Relaxed point defects in BiIn3S4 (Cc)

Each is one defect in a periodic cell, named by the atoms that it adds and removes. Nearby atoms may have rearranged, and its site needn't be the most stable one. Unless it was free, the lattice is the bulk crystal's, which may come from another functional.

One interstitial As atom (AsBi6In18S24, charge -3), relaxed in r2SCAN+rVV10:
49
Lattice="4.866 -3.5739 8.4573 -1.8342 7.1478 8.5003 -8.5344 -3.5739 8.5433" pbc="T T T"
Bi -1.039 -0.445 4.218
S -1.926 -1.924 6.294
S 1.019 -0.632 6.423
In -0.95 2.741 6.486
In 2.579 -2.568 6.771
In -4.069 0.833 6.776
Bi -1.751 0.687 8.528
S -3.555 -2.133 9.057
S 0.093 -2.934 9.525
In 1.469 -0.69 9.603
S -6.406 0.719 9.731
S 0.082 4.425 9.753
S -2.963 2.093 10.423
S 3.753 -1.796 10.612
In -4.849 -0.856 10.767
In 1.576 2.771 10.949
In -2.137 4.497 10.901
In 1.451 -4.399 11.055
S -6.342 -2.877 11.118
In -1.944 -2.851 11.102
S 0.163 0.754 11.559
Bi -2.751 -0.25 12.611
S 2.02 -1.569 13.356
S -4.384 -5.162 13.532
In -5.888 -3.048 13.562
S -7.412 -0.719 13.56
S -4.43 1.865 13.614
In 0.702 0.693 13.996
S -0.638 2.947 13.993
S -0.763 -4.362 14.236
In -5.95 4.158 14.22
S -3.89 -1.799 14.378
S 2.916 1.585 14.759
In -5.718 0.411 15.321
S -0.757 -0.743 15.44
In -2.733 2.926 15.43
In -3.007 -4.121 15.544
S -7.279 2.599 15.633
Bi -3.717 -6.573 17.109
As -6.503 -1.719 17.068
Bi -3.261 0.63 17.12
S -4.39 -2.358 17.339
S 0.914 1.629 17.621
In -0.458 -0.477 18.13
In -6.732 2.851 18.082
S -4.647 1.785 19.046
In -3.653 -3.053 19.776
S -1.605 0.59 20.231
Bi -4.656 -0.621 21.224

One interstitial As atom (AsBi6In18S24, charge -1), loosely relaxed in r2SCAN+rVV10:
49
Lattice="4.866 -3.5739 8.4573 -1.8342 7.1478 8.5003 -8.5344 -3.5739 8.5433" pbc="T T T"
S -0.713 1.555 2.289
Bi -0.91 -0.613 4.253
S -1.924 -2.04 6.295
In -0.798 2.817 6.441
S 0.984 -0.586 6.511
In -3.972 0.758 6.655
In 2.555 -2.507 6.837
Bi -1.598 0.683 8.355
S -3.479 -1.979 9.106
S 0.311 -2.833 9.644
S -6.331 0.686 9.559
In -5.028 2.924 9.626
S 0.13 4.538 9.7
S -2.788 1.924 10.377
In 1.757 -0.942 10.528
In -4.832 -0.786 10.889
In -2.04 4.355 10.91
In -1.864 -2.817 11.011
In 1.579 -4.527 11.06
S -6.22 -2.862 11.213
S 0.227 0.856 11.513
Bi -2.668 -0.541 12.766
S 2.1 -1.505 13.219
S -4.388 1.862 13.443
S -4.474 -5.21 13.489
S -7.211 -0.649 13.6
In -5.835 -3.014 13.695
S -0.595 -4.424 13.935
In 0.79 0.712 13.989
S -0.564 2.931 13.998
In -5.856 4.029 13.975
S 3.028 1.638 14.639
S -3.758 -1.945 14.673
In -2.75 2.802 15.175
In -2.796 -4.414 15.302
In -5.699 0.53 15.299
S -0.588 -0.761 15.492
S -7.194 2.657 15.602
Bi -3.679 -6.742 17.045
S -6.612 -1.416 17.094
Bi -3.387 0.698 17.059
As -5.346 -3.252 17.24
S 1.063 1.563 17.597
In -6.673 3.015 18.058
S -4.607 1.909 19.025
In -3.676 -2.89 19.33
In -6.923 -0.658 19.468
S -1.582 0.465 19.954
Bi -4.514 -0.621 21.096

One interstitial As atom (AsBi6In18S24, charge +1), relaxed in r2SCAN+rVV10:
49
Lattice="4.866 -3.5739 8.4573 -1.8342 7.1478 8.5003 -8.5344 -3.5739 8.5433" pbc="T T T"
Bi -0.985 -0.489 4.269
S -1.937 -1.981 6.202
In 2.591 -2.726 6.576
In -0.869 2.854 6.811
S 1.205 -0.622 6.928
In -3.935 0.864 6.984
Bi -1.628 0.694 8.681
S 0.376 -2.937 9.059
S -3.661 -2.054 9.107
In 1.711 -0.617 9.499
S 0.241 4.3 9.56
S -6.339 0.752 9.732
In -4.971 3.012 9.775
In -1.828 -3.203 10.326
S 3.813 -1.675 10.47
S -2.759 2.001 10.621
In 1.629 -4.235 10.874
In 1.656 2.718 10.932
In -4.81 -0.796 11.001
In -1.882 4.449 10.991
S -6.392 -2.781 11.325
S 0.348 0.538 11.375
As -0.565 -2.492 12.454
Bi -2.623 -0.456 12.914
S -4.555 1.905 13.262
S -4.507 -5.109 13.364
S 2.272 -1.566 13.565
S -0.585 2.809 13.737
In -5.898 -2.95 13.822
S -7.379 -0.737 13.843
In -5.817 4.091 13.787
S -0.668 -4.176 14.037
In 0.862 0.594 13.962
S -3.766 -1.916 14.75
S 2.992 1.669 14.789
In -5.936 0.83 15.102
In -2.745 2.72 15.113
In -2.932 -4.33 15.286
S -7.307 2.932 15.486
S -0.57 -0.672 15.656
Bi -3.708 0.395 16.841
Bi -3.755 -6.632 16.992
S -5.485 -2.007 17.668
S 1.212 1.612 17.67
In -6.935 2.958 18.104
S -4.815 1.715 18.828
In -3.715 -2.853 19.483
S -1.613 0.798 19.841
Bi -4.598 -0.617 21.256

One interstitial As atom (AsBi6In18S24, atomic moments summing to 0.6 μB), relaxed in r2SCAN+rVV10:
49
Lattice="4.866 -3.5739 8.4573 -1.8342 7.1478 8.5003 -8.5344 -3.5739 8.5433" pbc="T T T"
Bi -0.846 -0.345 4.24
S -2.012 -1.763 6.155
In -4.128 0.9 6.797
In -0.96 2.813 6.763
S 1.156 -0.781 6.946
Bi -1.837 0.596 8.555
S -3.656 -2.077 9.206
S -3.543 5.113 9.328
In 1.792 -0.549 9.393
S 0.138 -3.001 9.635
S 0.26 4.291 9.563
S -6.406 0.744 9.683
In -4.938 2.959 9.788
S 3.823 -1.66 10.391
S -2.782 1.904 10.605
In 1.586 2.664 10.936
In -4.968 -0.826 10.998
In 1.748 -4.405 11.063
In -2.025 -2.949 11.066
S 0.312 0.45 11.135
In -1.788 4.413 11.096
S -6.452 -2.872 11.393
Bi -2.699 -0.661 12.811
S -0.46 2.918 13.277
S -4.52 -5.12 13.392
S 2.149 -1.582 13.416
S -4.6 2.026 13.366
In 0.764 0.559 13.784
S -0.676 -4.246 13.894
In -5.889 -2.969 13.921
S -7.283 -0.736 14.009
In -6.008 4.237 13.982
In -2.713 3.148 14.483
S -3.743 -1.974 14.82
S 2.919 1.622 14.755
In 0.78 4.287 15.021
In -2.822 -4.418 15.245
In -5.751 0.813 15.287
S -7.304 2.826 15.61
S -0.645 -0.538 15.67
As -1.556 2.361 16.64
Bi -3.724 -6.713 16.974
Bi -3.585 0.388 17.183
S -5.466 -1.929 17.625
In -6.868 2.932 18.193
S -4.725 1.809 19.073
In -3.747 -2.826 19.442
S -1.556 0.706 19.914
Bi -4.649 -0.624 21.251
